Relaxed structures: amorphous SiO2/HfO2 with an oxide layer of 75% Sc and 25% Te

Each slab has the added oxide between SiO2 below and HfO2 above. Learned potentials melted, quenched and relaxed it. DFT then relaxed only its middle, for up to 12 steps.

A slab (Hf24O109Sc6Si24Te2), relaxed in r2SCAN:
165
Lattice="10.5 0 0 0 10.5 0 0 0 29" pbc="T T F"
O 7.79 6.24 5.267
O 4.939 6.402 5.319
O 10.41 6.859 5.258
O 6.233 4.165 5.492
O 9.533 4.225 5.598
O 2.525 7.428 5.642
O 0.733 9.463 5.629
O 2.498 0.951 5.808
Si 6.339 5.727 5.823
O 10.414 1.648 5.914
O 7.831 2.153 5.889
Si 9.263 5.832 5.85
Si 0.988 7.881 5.978
O 5.089 1.95 6.051
Si 1.001 0.464 6.255
Si 9.294 2.764 6.323
Si 6.422 2.822 6.36
Si 3.802 6.824 6.434
Si 3.625 1.691 6.719
O 2.949 3.075 7.206
O 6.349 5.993 7.429
O 4.55 7.909 7.4
O 3.467 5.588 7.468
O 9.305 6.053 7.474
O 0.857 7.606 7.58
O 1.061 4.887 7.817
O 0.977 0.293 7.861
O 9.174 3.035 7.947
O 6.599 3.22 7.947
O 7.126 8.416 7.904
O 3.947 0.714 7.953
Si 2.572 4.368 8.08
Si 5.906 7.375 8.134
Si 0.24 6.236 8.21
O 9.079 9.995 8.593
O 6.504 0.295 8.697
Si 7.905 3.385 8.924
Si 7.565 9.588 8.923
Si 0.068 10.391 9.119
Si 4.962 0.602 9.243
O 2.737 3.886 9.613
O 8.3 4.764 9.694
O 5.726 7.111 9.715
O 10.417 6.355 9.787
O 0.814 9.16 9.829
O 10.471 1.091 10.201
O 7.707 2.37 10.174
O 4.318 9.932 10.185
O 5.148 1.878 10.276
O 0.262 3.937 10.442
Si 9.651 5.112 10.543
O 7.396 9.022 10.451
Si 1.779 3.732 10.915
Si 6.447 7.797 10.988
Si 6.48 2.132 11.213
Si 1.088 8.917 11.403
O 2.615 8.333 11.543
Si 3.948 9.266 11.622
Si 0.454 1.222 11.761
O 1.667 2.361 11.781
O 2.503 4.85 11.902
O 7.224 6.901 12.026
O 10.322 8.181 12.015
O 5.227 8.301 11.971
O 9.392 5.306 12.102
O 1.226 10.357 12.149
O 6.806 0.904 12.184
O 6.346 3.506 12.186
O 9.69 1.335 12.747
O 3.856 10.301 12.857
Sc 9.148 7.056 13.042
Sc 8.196 0.075 13.244
Te 3.44 4.459 13.506
Te 7.727 3.845 13.569
O 4.346 6.023 13.771
Sc 6.083 7.289 13.924
O 7.974 8.559 13.872
O 7.475 5.581 14.128
O 1.805 4.696 14.443
O 0.324 7.123 14.422
Si 4.128 10.108 14.456
O 5.158 8.9 14.678
O 6.635 3.2 14.979
O 7.396 0.331 15.081
O 4.556 1.069 15.089
Si 0.88 5.817 15.214
O 2.719 9.936 15.327
Sc 1.186 8.666 15.705
Sc 7.909 9.019 15.837
O 9.931 9.701 15.822
O 10.114 5.097 15.889
O 6.811 7.192 16.115
Hf 6.343 1.646 16.187
O 1.849 6.542 16.297
Sc 3.296 1.073 16.803
O 4.798 2.698 17.201
O 7.933 1.739 17.435
O 4.969 0.048 17.459
O 1.318 1.414 17.469
Hf 6.814 5.881 17.576
O 1.124 9.302 17.634
O 1.36 4.175 17.746
O 8.146 4.337 17.669
Hf 10.091 0.124 17.751
O 8.231 9.612 17.791
Hf 10.007 5.238 17.896
O 4.769 5.341 17.94
O 3.292 7.789 17.873
Hf 2.708 5.778 18.132
O 8.717 6.828 18.138
O 0.818 6.575 18.753
O 3.331 1.747 19.113
Hf 1.314 2.7 19.102
Hf 8.156 2.823 19.122
Hf 4.821 3.495 19.076
O 6.456 7.109 19.105
O 9.95 1.632 19.194
Hf 4.914 0.475 19.34
Hf 1.561 8.3 19.293
Hf 8.129 8.373 19.273
Hf 4.599 7.841 19.361
O 6.254 1.887 19.467
O 9.981 4.11 19.635
O 2.981 4.205 19.678
O 6.585 4.333 19.712
O 10.071 9.28 19.666
O 3.296 9.534 19.791
O 6.321 9.492 19.801
O 3.071 6.762 19.992
O 1.285 3.002 21.396
O 4.782 3.001 21.396
O 8.283 3.001 21.397
O 1.281 8.252 21.397
O 4.784 8.252 21.399
O 8.283 8.252 21.399
O 1.285 0.277 21.592
O 4.786 0.276 21.592
O 8.283 0.275 21.597
O 1.287 5.527 21.589
O 4.783 5.526 21.593
O 8.284 5.525 21.596
Hf 3.034 4.412 21.881
Hf 6.533 4.413 21.881
Hf 10.035 4.413 21.88
Hf 3.034 9.664 21.881
Hf 6.534 9.662 21.886
Hf 10.034 9.662 21.884
Hf 1.285 1.749 22.979
Hf 4.785 1.747 22.979
Hf 8.284 1.748 22.981
Hf 1.286 6.997 22.979
Hf 4.784 6.997 22.982
Hf 8.285 6.997 22.982
O 3.035 0.6 23.406
O 6.533 0.6 23.41
O 10.035 0.6 23.406
O 3.034 3.041 23.352
O 6.53 3.039 23.352
O 10.035 3.039 23.35
O 3.035 5.85 23.408
O 10.037 5.848 23.405
O 6.532 5.851 23.406
O 3.03 8.291 23.351
O 6.534 8.29 23.357
O 10.034 8.287 23.354

A slab (Hf24O109Sc6Si24Te2), relaxed in r2SCAN:
165
Lattice="10.5 0 0 0 10.5 0 0 0 29" pbc="T T F"
O 7.074 5.351 5.25
O 8.519 3.264 5.321
O 4.987 6.878 5.41
O 9.658 9.838 5.441
O 0.181 1.954 5.589
O 0.359 4.674 5.601
O 10.15 7.222 5.612
O 5.812 2.971 5.688
O 3.707 4.437 5.724
O 2.232 6.563 5.679
O 7.643 7.976 5.69
Si 7.146 3.866 5.918
Si 6.57 6.749 5.9
Si 9.993 3.36 6.012
Si 3.713 6.039 6.072
Si 9.18 8.419 6.117
Si 0.029 0.477 6.241
Si 0.732 6.16 6.181
O 3.584 1.677 6.333
Si 4.358 3.107 6.422
O 1.559 10.446 6.449
Si 2.772 0.63 7.291
O 7.267 3.893 7.543
O 6.54 6.491 7.488
O 9.819 3.483 7.624
O 9.779 0.637 7.685
O 3.912 6.239 7.676
O 9.44 8.628 7.736
O 0.684 6.24 7.811
O 3.672 9.899 7.893
O 4.418 3.445 7.992
O 2.139 1.494 8.519
Si 8.556 4.02 8.498
Si 5.299 6.483 8.5
O 6.161 10.438 8.588
O 8.817 5.601 8.821
Si 9.726 9.904 8.762
Si 4.838 9.546 8.968
O 5.198 7.982 9.076
Si 10.279 6.142 9.257
Si 5.007 3.487 9.458
O 6.249 2.354 9.607
O 5.466 5.116 9.581
O 0.542 9.762 9.613
O 8.504 0.134 9.688
Si 6.976 0.849 9.655
O 8.789 3.212 9.888
Si 2.349 1.992 10.052
O 0.33 4.962 10.237
O 3.671 2.962 10.271
O 0.93 2.612 10.416
O 9.944 7.297 10.382
O 4.499 9.998 10.49
Si 10.183 3.551 10.727
O 2.378 0.689 10.989
Si 1.228 10.017 11.109
O 6.752 0.416 11.223
O 1.939 8.673 11.52
O 7.945 5.985 11.687
O 4.642 6.814 11.682
Si 5.229 0.158 11.788
Si 9.126 7.055 11.853
O 0.078 0.085 12.066
Sc 8.675 10.392 12.142
O 9.725 3.292 12.249
Sc 6.048 5.724 12.217
O 4.772 1.58 12.276
O 8.447 8.486 12.255
Sc 3.558 8.155 12.44
O 5.176 9.527 12.916
O 5.287 4.057 13.002
O 10.143 6.594 13.089
Si 4.819 2.621 13.522
O 7.679 0.169 13.825
Te 0.355 3.139 13.882
O 6.394 7.03 14.055
O 2.966 7.793 14.225
O 3.396 2.41 14.252
Hf 6.551 9.051 14.427
O 9.954 1.663 14.539
O 5.974 2.059 14.581
O 9.675 4.424 14.608
Si 9.979 6.066 14.643
O 8.71 6.713 15.38
O 0.902 6.107 15.492
Sc 8.501 0.842 15.585
Te 6.658 5.975 15.672
O 5.142 9.234 15.748
Hf 2.853 6.728 15.766
O 1.294 3.2 15.89
O 4.715 5.991 15.877
O 7.93 9.374 15.868
Sc 2.951 2.089 16.114
Si 6.123 2.412 16.142
O 7.647 3 16.342
O 4.724 3.135 16.503
O 6.26 1.135 17.114
O 6.751 7.224 17.142
O 2.857 7.995 17.293
O 3.216 0.433 17.369
O 9.336 0.206 17.459
Hf 0.991 4.235 17.579
O 2.716 5.407 17.648
Hf 4.405 9.268 17.561
O 9.738 5.316 17.695
Hf 8.065 9.073 17.831
O 6.338 4.775 18.019
O 2.485 2.876 18.176
Hf 8.25 3.893 18.152
O 10.139 2.868 18.31
Sc 4.338 4.017 18.286
O 6.293 9.545 18.341
O 4.635 7.66 19.025
Hf 6.276 0.962 19.218
Hf 9.721 1.129 19.209
O 7.847 2.299 19.248
Hf 6.315 6.456 19.17
Hf 2.767 6.756 19.192
O 8.261 7.586 19.161
O 0.991 7.699 19.227
Hf 2.933 1.219 19.255
O 4.763 2.35 19.307
Hf 9.959 6.495 19.357
O 1.075 0.403 19.645
O 1.081 5.12 19.684
O 8.161 10.336 19.731
O 4.414 10.36 19.683
O 8.125 5.142 19.782
O 4.509 5.319 19.782
O 2.814 1.125 21.379
O 6.319 1.121 21.379
O 9.817 1.124 21.382
O 2.814 6.375 21.381
O 6.319 6.372 21.376
O 9.82 6.373 21.376
O 2.817 3.846 21.576
O 6.317 3.844 21.569
O 9.818 3.844 21.578
O 2.816 9.097 21.578
O 6.318 9.093 21.572
O 9.816 9.096 21.573
Hf 1.068 4.961 21.864
Hf 4.567 4.96 21.86
Hf 8.068 4.959 21.859
Hf 1.065 10.211 21.865
Hf 4.568 10.209 21.861
Hf 8.067 10.211 21.863
Hf 2.817 2.373 22.965
Hf 6.317 2.374 22.962
Hf 9.816 2.373 22.968
Hf 2.816 7.624 22.966
Hf 6.318 7.622 22.962
Hf 9.816 7.622 22.962
O 1.067 1.079 23.339
O 4.566 1.077 23.334
O 8.067 1.078 23.338
O 1.065 6.328 23.339
O 4.569 6.326 23.334
O 8.068 6.328 23.332
O 1.067 3.521 23.392
O 4.568 3.519 23.387
O 8.063 3.521 23.389
O 1.064 8.771 23.39
O 4.568 8.768 23.389
O 8.066 8.77 23.389

A slab (Hf24O109Sc6Si24Te2), relaxed in r2SCAN:
165
Lattice="10.5 0 0 0 10.5 0 0 0 29" pbc="T T F"
O 1.726 0.815 5.271
O 8.563 4.352 5.325
O 8.873 7.211 5.404
O 9.904 9.843 5.392
O 4.494 1.259 5.47
O 7.326 1.817 5.595
O 9.898 2.016 5.629
O 2.766 3.223 5.652
Si 0.227 0.651 5.933
O 5.592 3.574 5.876
O 6.58 5.995 5.933
Si 2.967 1.622 5.963
Si 8.563 2.838 6.01
Si 8.208 5.837 5.981
Si 5.797 2.002 6.138
O 1.761 5.754 6.157
Si 9.53 8.482 6.22
Si 2.728 4.519 6.606
Si 5.654 4.928 6.742
O 0.451 7.987 6.774
O 4.114 5.325 6.867
Si 1.43 6.865 7.308
O 8.553 8.902 7.433
O 0.432 0.506 7.549
O 2.876 1.287 7.557
O 8.455 3.114 7.624
O 8.64 5.703 7.551
O 5.712 1.647 7.709
O 2.737 7.598 7.938
O 2.188 3.916 8.021
O 6.353 4.644 8.188
Si 7.969 4.474 8.398
Si 1.719 0.686 8.532
O 0.811 6.047 8.56
Si 8.082 9.222 8.93
O 6.681 10.021 8.851
Si 6.143 1.018 9.125
O 2.392 9.858 9.121
Si 1.557 4.812 9.319
Si 3.023 8.392 9.332
O 7.459 7.828 9.517
O 4.625 8.233 9.574
O 1.397 1.672 9.683
O 9.054 10.043 9.937
O 8.077 4.57 9.993
O 4.901 1.344 10.102
O 7.356 1.537 10.089
O 0.485 3.947 10.163
Si 6.012 7.731 10.298
O 2.44 5.384 10.61
O 5.874 6.14 10.583
O 2.159 7.877 10.613
Si 0.553 2.459 10.766
Si 8.563 0.797 10.895
O 9.55 2.033 10.943
Si 6.791 4.872 10.954
O 5.775 3.652 11.076
Si 5.14 2.239 11.473
Si 2.121 6.623 11.663
O 6.178 8.54 11.669
O 3.554 10.435 11.907
O 1.26 1.916 12.102
O 3.668 2.543 12.104
O 8.393 0.265 12.413
Si 2.72 1.255 12.371
O 7.485 5.133 12.415
O 5.93 1.417 12.596
O 0.842 6.7 12.675
Sc 5.511 10.005 12.686
O 3.355 7.024 12.761
Te 2.673 8.725 13.521
O 2.381 0.724 13.903
Te 6.704 5.94 13.934
O 9.768 9.142 14.003
Si 8.605 10.291 13.978
O 8.271 6.784 14.347
O 4.381 9.216 14.349
O 7.018 9.863 14.363
Hf 10.294 7.077 14.556
O 2.053 3.232 14.664
O 6.823 4.363 14.936
Si 2.579 1.802 15.094
O 1.712 8.251 15.115
O 9.214 0.758 15.163
O 4.204 1.629 15.447
O 10.446 5.343 15.416
Sc 0.474 3.559 15.834
Hf 5.655 10.367 15.847
Sc 0.2 9.866 15.945
Hf 5.425 3.287 16.012
O 4.178 4.769 15.985
O 6.661 1.495 16.206
O 1.652 1.27 16.302
O 9.855 8.026 16.356
O 9.405 3.114 17.255
O 6.827 9.715 17.374
O 4.269 10.036 17.403
O 1.579 3.7 17.512
Hf 8.317 1.451 17.599
O 6.71 3.499 17.607
O 4.463 6.83 17.639
O 9.458 10.281 17.603
O 7.362 6.621 17.683
O 1.918 6.662 17.698
O 1.6 9.776 17.714
O 4.158 2.967 17.757
Hf 3.283 5.024 17.752
Sc 8.439 8.378 17.809
Sc 8.208 4.843 17.947
Sc 3.07 1.216 17.996
Hf 3.136 8.329 18.073
O 9.895 5.051 19.04
Hf 0.479 3.266 19.142
Hf 5.88 6.678 19.146
O 9.833 1.551 19.245
O 9.93 8.284 19.212
Hf 5.775 10.058 19.194
Hf 0.347 10.206 19.215
O 7.161 1.375 19.328
Hf 5.596 3.085 19.269
O 4.658 4.932 19.292
Hf 0.651 6.643 19.254
O 4.616 1.22 19.445
O 1.832 1.417 19.545
O 4.611 8.447 19.494
O 7.172 8.437 19.644
O 1.912 4.891 19.702
O 7.166 4.881 19.686
O 1.972 8.318 19.728
O 0.783 3.143 21.297
O 6.032 3.143 21.304
O 0.781 6.644 21.299
O 6.03 6.645 21.304
O 0.78 10.143 21.299
O 6.029 10.144 21.305
O 3.311 3.144 21.497
O 8.56 3.145 21.501
O 3.309 6.643 21.498
O 8.558 6.647 21.502
O 3.308 10.144 21.498
O 8.557 10.145 21.501
Hf 2.197 1.394 21.782
Hf 7.446 1.395 21.789
Hf 2.198 4.892 21.782
Hf 7.448 4.895 21.788
Hf 2.196 8.393 21.782
Hf 7.444 8.395 21.791
Hf 4.783 3.143 22.888
Hf 10.035 3.144 22.886
Hf 4.781 6.643 22.888
Hf 10.034 6.644 22.885
Hf 4.78 10.143 22.889
Hf 10.034 10.144 22.885
O 0.829 1.395 23.253
O 3.636 1.395 23.311
O 6.077 1.393 23.261
O 8.888 1.395 23.314
O 0.829 4.892 23.253
O 3.637 4.894 23.312
O 6.078 4.893 23.258
O 8.89 4.896 23.313
O 0.829 8.394 23.256
O 3.636 8.394 23.31
O 6.077 8.394 23.263
O 8.889 8.396 23.314

A slab (Hf24O109Sc6Si24Te2), relaxed in r2SCAN:
165
Lattice="10.5 0 0 0 10.5 0 0 0 29" pbc="T T F"
O 9.453 1.031 5.275
O 2.692 1.472 5.287
O 0.976 9.902 5.267
O 3.265 4.152 5.51
O 4.354 6.725 5.533
O 9.105 8.671 5.474
O 3.424 9.337 5.46
O 8.498 3.562 5.657
Si 9.963 10.041 5.787
O 0.69 3.065 5.905
O 5.934 4.643 5.945
Si 2.359 10.477 5.882
Si 2.338 2.895 6.038
O 8.193 6.123 6
Si 9.647 2.476 6.07
Si 4.397 5.188 6.148
Si 4.208 8.184 6.28
Si 7.524 4.675 6.385
Si 8.807 7.499 6.607
O 5.645 8.907 6.559
O 9.979 10.101 7.409
O 2.252 0.192 7.514
O 10.143 7.243 7.47
O 9.347 2.107 7.633
O 2.799 2.696 7.594
O 3.351 7.867 7.633
O 3.961 5.355 7.716
O 7.769 8.031 7.714
Si 6.704 9.219 7.744
O 7.481 0.161 7.761
O 7.533 4.379 7.971
Si 9.003 0.622 8.19
Si 2.952 1.328 8.459
Si 3.072 6.487 8.469
O 1.5 6.109 8.602
O 4.458 0.77 8.723
Si 0.033 6.631 8.902
O 6.003 9.341 9.246
Si 7.962 4.938 9.43
O 9.498 5.474 9.364
O 9.651 0.554 9.683
O 1.921 1.363 9.725
O 3.683 6.469 9.935
Si 5.356 0.176 9.953
O 7.048 6.187 9.985
O 0.225 7.69 10.093
O 6.424 1.342 10.39
O 7.84 3.637 10.372
Si 0.58 0.772 10.509
O 1.127 9.844 11.133
Si 6.82 2.692 11.215
O 4.419 10.316 11.241
Si 6.731 6.966 11.392
Si 0.964 8.275 11.405
O 5.481 3.584 11.542
Si 3.81 6.887 11.467
O 5.254 7.666 11.517
O 0.245 1.717 11.724
O 2.415 7.649 11.814
O 7.882 8.021 11.777
O 4.04 5.59 12.438
O 6.693 5.781 12.511
O 7.56 2.406 12.624
O 10.412 7.864 12.614
Te 3.612 0.946 12.661
Si 5.426 4.758 12.691
Si 8.924 8.598 12.896
O 9.027 10.164 12.921
Sc 9.376 1.643 13.135
O 5.296 1.271 13.368
O 0.135 3.493 13.621
O 3.223 10.251 14.035
Sc 10.253 5.485 14.059
O 5.646 4.143 14.152
O 8.509 7.874 14.324
O 2.491 2.302 14.537
Hf 6.433 2.373 14.656
Si 1.306 3.37 14.766
O 3.232 7.519 14.837
O 1.668 4.975 14.861
O 8.417 1.817 14.977
O 8.773 4.852 15.04
Te 4.887 8.238 15.131
O 0.147 6.986 15.502
Si 9.368 8.014 15.73
Sc 3.155 0.901 15.883
O 4.875 1.991 16.003
O 0.526 2.909 16.113
O 5.547 6.719 16.11
O 9.737 9.505 16.068
Sc 7.356 5.474 16.243
Sc 2.044 6.567 16.18
O 7.004 3.332 16.421
O 4.486 9.657 16.405
Hf 9.134 2.827 16.591
O 8.546 7.227 16.932
O 1.759 0.535 17.435
O 3.245 7.409 17.618
O 8.957 4.638 17.714
O 1.308 5.266 17.674
Hf 5.421 2.958 17.831
Sc 10.421 10.067 17.844
O 9.343 1.339 17.865
O 0.696 8.05 17.943
O 6.581 1.101 17.986
O 6.37 4.996 17.98
O 3.927 4.407 18.195
Hf 10.145 6.311 18.181
O 6.004 8.232 18.196
Hf 5.174 10.132 18.347
Hf 4.903 6.404 18.39
O 4.065 1.488 18.462
O 8.802 9.673 19.173
Hf 2.319 0.992 19.351
Hf 7.957 1.116 19.449
Hf 2.3 4.74 19.376
Hf 2.235 8.072 19.366
O 3.551 9.662 19.43
Hf 7.718 4.57 19.535
Hf 7.531 8.151 19.52
O 8.744 6.473 19.606
O 1.578 2.869 19.75
O 8.751 2.925 19.805
O 6.193 3.035 19.782
O 1.024 9.936 19.842
O 0.915 6.334 19.912
O 3.494 6.423 19.861
O 6.228 6.428 19.996
O 6.382 9.97 19.994
O 2.19 1.158 21.571
O 7.441 1.157 21.573
O 2.19 4.652 21.569
O 7.439 4.654 21.574
O 2.189 8.157 21.566
O 7.438 8.155 21.572
O 4.912 1.153 21.761
O 10.162 1.16 21.767
O 4.912 4.65 21.765
O 10.161 4.656 21.765
O 4.911 8.151 21.763
O 10.161 8.157 21.767
Hf 0.78 2.908 22.055
Hf 6.03 2.902 22.054
Hf 0.775 6.406 22.05
Hf 6.026 6.402 22.054
Hf 0.777 9.908 22.053
Hf 6.027 9.903 22.053
Hf 3.444 1.151 23.154
Hf 8.693 1.157 23.158
Hf 3.441 4.649 23.155
Hf 8.692 4.654 23.158
Hf 3.439 8.151 23.152
Hf 8.689 8.155 23.157
O 2.149 2.906 23.53
O 7.398 2.905 23.53
O 2.145 6.407 23.522
O 7.394 6.408 23.529
O 2.146 9.903 23.526
O 7.396 9.905 23.529
O 4.591 2.898 23.579
O 9.841 2.908 23.583
O 4.586 6.4 23.578
O 9.837 6.404 23.579
O 4.588 9.902 23.576
O 9.838 9.907 23.578

A slab (Hf24O109Sc6Si24Te2), relaxed in r2SCAN:
165
Lattice="10.5 0 0 0 10.5 0 0 0 29" pbc="T T F"
O 9.097 1.572 5.195
O 8.231 4.339 5.284
O 7.171 6.848 5.285
O 8.261 9.441 5.341
O 0.413 10.182 5.585
Si 9.341 0.075 5.846
O 3.192 10.084 5.936
Si 8.939 3.014 5.987
O 5.529 4.785 5.956
Si 7.1 5.345 5.966
Si 7.196 8.347 5.973
O 5.653 8.899 5.991
O 5.599 0.946 6.17
O 2.897 3.779 6.409
O 10.487 3.394 6.498
Si 4.717 10.113 6.556
Si 1.708 10.411 6.568
O 1.726 1.472 7.007
O 7.702 2.66 7.011
Si 4.393 4.19 7.014
Si 1.526 3.075 7.072
Si 6.295 1.896 7.308
O 9.164 0.213 7.464
O 7.541 5.536 7.525
O 7.702 8.119 7.503
O 5.116 2.912 7.71
O 1.435 9.415 7.825
O 4.138 5.215 8.247
O 4.487 10.1 8.165
O 6.744 0.899 8.499
Si 7.386 6.855 8.469
O 1.603 3.578 8.605
Si 8.28 0.438 8.785
O 5.848 6.997 8.968
Si 1.411 9.103 9.407
O 9.181 1.618 9.454
Si 4.94 5.785 9.553
O 8.488 6.603 9.586
O 0.621 7.737 9.719
O 2.937 8.874 9.828
Si 4.243 9.806 9.771
O 8.161 9.755 9.877
O 5.879 4.618 10.144
Si 1.502 3.898 10.151
O 1.586 5.459 10.445
O 0.801 10.261 10.393
O 3.815 0.699 10.535
O 2.821 3.174 10.749
O 0.075 3.455 10.748
O 5.281 8.972 10.733
O 4.179 6.55 10.757
Si 9.395 2.361 10.859
Si 0.873 6.775 11.008
O 5.552 2.436 11.12
Si 3.965 2.163 11.206
O 7.967 2.944 11.249
Si 8.363 6.578 11.182
Si 6.622 3.878 11.418
Si 7.911 9.473 11.469
O 7.525 7.9 11.591
O 9.893 6.482 11.711
O 7.583 5.322 11.773
Si 4.857 7.683 11.762
Si 0.131 10.378 11.873
O 9.966 1.339 11.995
O 9.435 9.298 12.106
O 7.105 0.091 12.265
O 1.563 7.433 12.262
O 3.772 8.364 12.76
O 3.779 2.183 12.877
O 5.621 6.839 12.923
O 6.211 3.753 13.023
Sc 6.109 1.608 13.105
O 1.016 9.902 13.13
O 3.477 4.838 13.3
Sc 0.08 7.79 13.679
Te 3.019 10.052 13.657
Sc 6.968 5.575 13.818
Si 3.176 3.418 13.88
Sc 3.167 6.657 14.045
O 1.513 3.23 14.122
O 8.661 4.151 14.131
O 8.745 6.863 14.231
O 5.043 0.053 14.278
O 1.108 6.166 14.425
Hf 10.439 4.588 14.751
O 7.088 1.714 14.95
O 2.621 8.618 14.869
O 2.16 0.484 15.272
O 3.589 2.983 15.403
O 7.665 9.086 15.552
O 10.398 8.503 15.687
Hf 6.429 10.493 15.652
Sc 7.89 3.35 15.804
O 6.717 5.059 15.789
O 4.17 6.38 15.765
Hf 1.79 2.287 16.006
O 10.209 2.833 15.951
Hf 8.7 7.484 16.129
O 9.68 5.528 16.388
Sc 1.617 9.242 16.503
Hf 5.332 5.957 17.197
O 6.958 7.198 17.447
O 5.852 0.035 17.51
O 0.952 1.016 17.539
O 1.281 3.981 17.502
O 1.673 7.369 17.623
O 8.263 2.639 17.778
O 3.164 10.057 17.784
O 5.793 4.1 18.07
Hf 0.338 5.813 18.083
Hf 10.293 2.74 18.154
O 9.407 7.38 18.319
O 4.578 7.957 18.528
O 3.872 5.552 18.862
Te 4.873 9.808 18.89
O 3.451 2.14 18.987
O 9.52 4.474 19.02
Hf 7.506 3.852 19.232
Hf 2.089 0.656 19.256
Hf 2.703 7.343 19.325
Hf 7.697 7.481 19.307
Hf 4.405 3.706 19.556
O 6.653 9.141 19.735
O 0.783 2.113 19.825
O 6.825 5.752 19.815
O 1.329 5.952 19.84
O 1.677 9.203 19.813
O 6.195 2.53 19.926
O 2.632 0.505 21.466
O 7.884 0.512 21.473
O 2.634 4.009 21.467
O 7.884 4.003 21.473
O 2.633 7.507 21.471
O 7.883 7.507 21.472
O 0.105 0.506 21.662
O 5.356 0.508 21.662
O 0.106 4.008 21.664
O 5.356 4.006 21.666
O 0.105 7.507 21.665
O 5.357 7.506 21.666
Hf 1.22 2.257 21.948
Hf 6.473 2.257 21.958
Hf 1.221 5.758 21.954
Hf 6.47 5.756 21.956
Hf 1.221 9.257 21.952
Hf 6.471 9.258 21.953
Hf 3.884 0.505 23.052
Hf 9.136 0.506 23.056
Hf 3.884 4.005 23.054
Hf 9.136 4.006 23.057
Hf 3.885 7.505 23.055
Hf 9.135 7.506 23.056
O 2.59 2.258 23.421
O 7.841 2.26 23.436
O 2.59 5.757 23.429
O 7.841 5.758 23.428
O 2.59 9.261 23.427
O 7.841 9.26 23.427
O 5.031 2.254 23.48
O 10.284 2.256 23.477
O 5.032 5.755 23.48
O 10.282 5.757 23.48
O 5.031 9.256 23.477
O 10.282 9.257 23.48
